Relaxed surfaces of Y3InN (Pm-3m)

Miller indices refer to the conventional cell with roughly a = 4.8 Å. A slab's termination, or an adsorbate's site, needn't be the most stable one. Unless it was free, the lattice is the bulk crystal's, which may come from another functional.

A (100) slab (3 In, 3 N and 9 Y atoms), relaxed in r2SCAN with the first 5 atoms held:
15
Lattice="4.8097 0 0 0 4.8097 0 0 0 27.3241" pbc="T T F"
In 0 0 12.46
Y 2.405 2.405 12.46
Y 2.405 0 14.864
Y 0 2.405 14.864
N 2.405 2.405 14.864
Y 2.405 2.405 7.65
In 0 0 7.875
Y 2.405 0 10.028
Y 0 2.405 10.028
N 2.405 2.405 10.01
In 0 0 17.301
Y 2.405 2.405 17.282
N 2.405 2.405 19.611
Y 2.405 0 19.774
Y 0 2.405 19.774

A (110) slab (5 In, 5 N and 15 Y atoms), relaxed in r2SCAN:
25
Lattice="4.8097 0 0 0 6.8019 0 0 0 32.3047" pbc="T T F"
Y 2.405 1.856 7.908
Y 0 6.67 9.224
N 2.405 0.157 9.333
In 0 3.274 9.477
Y 2.405 4.975 10.851
Y 2.405 1.601 11.175
N 2.405 3.419 12.747
In 0 6.783 12.74
Y 0 3.433 12.766
Y 2.405 5.157 14.406
Y 2.405 1.75 14.487
Y 0 0.016 16.152
N 2.405 0.016 16.152
In 0 3.435 16.152
Y 2.405 1.75 17.818
Y 2.405 5.157 17.898
Y 0 3.433 19.538
N 2.405 3.419 19.558
In 0 6.783 19.565
Y 2.405 1.601 21.13
Y 2.405 4.975 21.454
In 0 3.274 22.828
N 2.405 0.157 22.972
Y 0 6.67 23.081
Y 2.405 1.856 24.396

A (211) slab (6 In, 6 N and 18 Y atoms), relaxed in r2SCAN:
30
Lattice="6.8019 0 0 0 8.3306 0 0 0 27.0812" pbc="T T F"
Y 5.499 8.172 7.701
Y 3.269 2.685 8.684
In 6.698 2.686 8.739
N 6.698 6.919 8.843
Y 1.76 5.678 9.268
Y 5.17 5.398 9.594
N 3.321 4.12 10.489
Y 0.103 8.321 10.644
In 3.477 8.303 10.573
Y 4.987 2.684 11.636
Y 1.554 2.903 11.553
Y 3.339 5.58 12.462
N 6.799 1.406 12.61
In 6.75 5.538 12.569
Y 1.793 0.087 13.508
Y 5.194 8.244 13.573
In 3.349 2.792 14.512
N 3.398 6.925 14.471
Y 6.74 2.75 14.619
Y 1.586 5.647 15.445
Y 4.955 5.428 15.528
Y 3.504 0.01 16.438
In 0.076 0.027 16.508
N 6.721 4.211 16.593
Y 1.769 2.932 17.487
Y 5.161 2.653 17.813
N 3.297 1.412 18.239
In 3.297 5.645 18.342
Y 6.67 5.645 18.397
Y 2.098 0.159 19.38

A (210) slab (12 In, 12 N and 36 Y atoms), relaxed in r2SCAN:
60
Lattice="9.6193 0 0 0 10.7547 0 0 0 28.2057" pbc="T T F"
Y 2.383 0.917 7.734
In 9.582 6.406 7.919
Y 9.404 9.63 8.515
Y 4.973 9.776 8.681
Y 7.325 4.17 8.773
Y 2.33 4.363 8.754
N 2.441 9.817 8.773
N 7.198 9.592 8.963
Y 2.37 7.589 9.593
Y 7.207 7.459 9.712
In 4.739 2.178 9.795
In 0.084 2.145 9.871
Y 7.268 0.109 10.806
N 7.205 5.279 10.797
N 2.412 5.377 10.809
Y 4.801 5.338 10.858
Y 0.009 5.376 10.913
Y 2.371 10.728 10.925
In 0.001 8.604 11.935
In 4.815 8.619 11.896
Y 2.409 3.218 11.977
Y 7.221 3.217 12.007
Y 2.418 6.506 12.948
Y 4.813 1.065 13.043
Y 7.209 6.452 12.983
Y 0.01 1.076 13.103
N 2.411 1.079 13.076
N 7.222 1.085 13.061
Y 7.223 9.667 14.047
In 0.004 4.303 14.121
In 4.814 4.301 14.085
Y 2.414 9.692 14.159
N 2.412 7.519 15.144
Y 4.82 7.528 15.102
N 7.221 7.525 15.129
Y 2.399 2.152 15.223
Y 0.003 7.539 15.163
Y 7.227 2.097 15.258
Y 2.411 5.387 16.199
Y 7.219 5.386 16.229
In 4.811 0 16.271
In 0.006 10.739 16.309
Y 4.818 3.227 17.293
Y 9.611 3.266 17.347
Y 7.18 8.63 17.28
N 7.222 3.226 17.397
N 2.396 3.325 17.409
Y 2.459 8.495 17.4
In 4.894 6.458 18.335
In 9.549 6.426 18.411
Y 2.398 1.145 18.493
Y 7.179 1.015 18.613
N 2.388 9.766 19.243
Y 2.515 4.434 19.432
N 7.251 9.541 19.433
Y 7.14 4.24 19.452
Y 0.163 9.582 19.525
Y 4.595 9.729 19.69
In 4.772 2.198 20.287
Y 7.193 7.687 20.472
